Relaxed surfaces of PdTi7Si16O48 (P2)

Miller indices refer to the conventional cell with roughly a = 9.6 Å, b = 8.7 Å, c = 10.6 Å, beta = 110.1°. A slab's termination, or an adsorbate's site, needn't be the most stable one. Unless it was free, the lattice is the bulk crystal's, which may come from another functional.

A (110) slab (96 O, 2 Pd, 32 Si and 14 Ti atoms, net moment 2 μB), relaxed in r2SCAN with the first 61 atoms held:
144
Lattice="10.7019 0 0 3.2961 12.6055 0 0 0 26.8582" pbc="T T F"
O 4.32 2.227 11.056
O 1.65 2.3 11.092
O 6.013 8.467 11.097
O 11.257 10.933 11.054
O 7.021 2.131 11.214
O 3.345 8.556 11.152
Si 10.094 8.521 11.627
O 10.147 10.24 11.742
Si 2.998 2.363 11.979
Si 8.403 2.367 12.009
Si 4.701 8.641 12.021
O 0.413 0.233 12.123
O 5.503 0.229 12.223
O 2.076 6.544 12.171
O 7.404 6.533 12.245
O 8.423 3.863 12.648
Ti 5.351 11.825 12.646
O 3.05 3.829 12.697
Ti 3.703 5.535 12.659
Ti 9.054 5.553 12.677
O 4.747 10.103 12.708
O 10.13 7.542 12.936
Pd 10.702 12.081 12.904
O 2.967 1.072 13.004
O 4.732 7.384 13.086
O 8.552 1.274 13.206
O 5.33 5.038 13.664
O 10.704 5.113 13.654
O 6.993 11.294 13.656
O 12.605 11.394 13.653
O 5.091 2.304 13.932
O 10.889 2.334 13.902
Ti 4.6 0.554 14.026
Ti 10.212 0.589 13.991
Ti 11.757 6.996 14.013
O 12.374 8.701 14.001
Ti 6.35 6.877 14.13
O 6.99 8.585 14.092
O 2.674 5.948 14.512
O 4.439 12.168 14.502
Si 5.275 3.727 14.648
Si 10.815 3.775 14.621
O 7.977 5.796 14.668
Si 12.471 10.175 14.708
O 9.555 12.368 14.705
Si 7.042 10.071 14.757
O 6.716 3.606 15.354
O 9.445 3.793 15.491
O 11.087 10.37 15.547
O 1.393 3.95 15.579
Si 8.014 4.479 15.638
O 3.086 10.211 15.641
O 8.429 10.185 15.578
O 9.721 0.481 15.741
O 4.061 4.004 15.668
O 11.117 6.944 15.72
O 5.756 10.247 15.715
O 3.923 0.451 15.771
Si 2.705 4.873 15.76
Si 4.408 11.133 15.784
Si 9.705 11.163 15.789
O 2.069 5.32 7.208
O 7.325 5.222 7.282
O 3.642 11.628 7.26
O 9.016 11.586 7.301
O 3.315 8.718 7.402
O 8.335 8.694 7.42
O 1.542 2.477 7.513
O 6.973 2.344 7.614
Ti 2.967 6.874 7.825
Ti 1.162 0.637 7.908
Ti 8.034 6.857 7.92
Ti 6.524 0.534 8.052
Si 3.501 10.206 8.101
Si 8.718 10.151 8.095
Si 7.178 3.866 8.236
Si 1.827 3.975 8.158
O 4.498 6.116 8.331
O 9.626 6.243 8.438
O 6.001 12.503 8.403
O 11.287 12.328 8.726
O 10.157 9.908 8.864
O 4.855 10.191 9.024
O 12.861 10.297 9.049
O 3.204 3.918 9.05
O 8.57 3.902 9.107
O 11.231 4.267 9.115
O 7.508 10.459 9.139
O 5.881 4.077 9.207
Si 11.386 10.824 9.348
Si 4.486 4.857 9.411
Si 9.799 4.927 9.422
O 2.233 6.865 9.439
Si 6.095 11.186 9.397
O 0.327 0.698 9.473
O 7.197 6.828 9.504
O 5.62 0.647 9.558
O 11.402 8.289 10.755
O 4.34 5.456 10.93
Si 2.121 7.552 10.891
O 8.671 8.392 10.919
O 5.968 11.722 10.922
Si 5.632 1.312 11.048
Si 11.05 1.369 10.95
O 9.686 2.215 11.043
O 9.688 5.486 10.959
Si 7.301 7.535 10.958
O 5.795 6.968 15.845
Si 9.431 1.116 17.206
Si 3.901 1.152 17.228
O 7.947 1.733 17.155
O 2.722 5.519 17.228
O 5.218 2.123 17.312
Si 10.985 7.546 17.262
O 4.436 11.807 17.251
O 9.768 11.783 17.268
O 8.101 4.359 17.353
Si 5.714 7.566 17.41
O 9.593 8.308 17.533
O 2.545 1.945 17.553
O 10.572 2.184 17.645
O 4.25 8.255 17.552
O 12.266 8.5 17.582
O 6.964 8.607 17.624
Si 6.668 2.138 18.04
O 6.971 3.875 18.194
O 11.03 6.225 18.251
O 12.734 12.481 18.288
O 7.377 12.582 18.366
Si 1.254 2.164 18.54
O 5.75 6.404 18.525
Si 2.939 8.459 18.5
Si 8.327 8.652 18.544
Ti 1.873 5.513 18.797
Ti 3.584 11.779 18.82
Ti 8.969 11.95 18.837
O 1.504 3.663 19.187
Pd 7.462 5.843 19.216
O 3.18 9.951 19.185
O 8.63 10.158 19.165
O 6.51 1.068 19.264
O 2.681 7.099 19.425
O 1.07 0.793 19.46
O 8.164 7.578 19.742
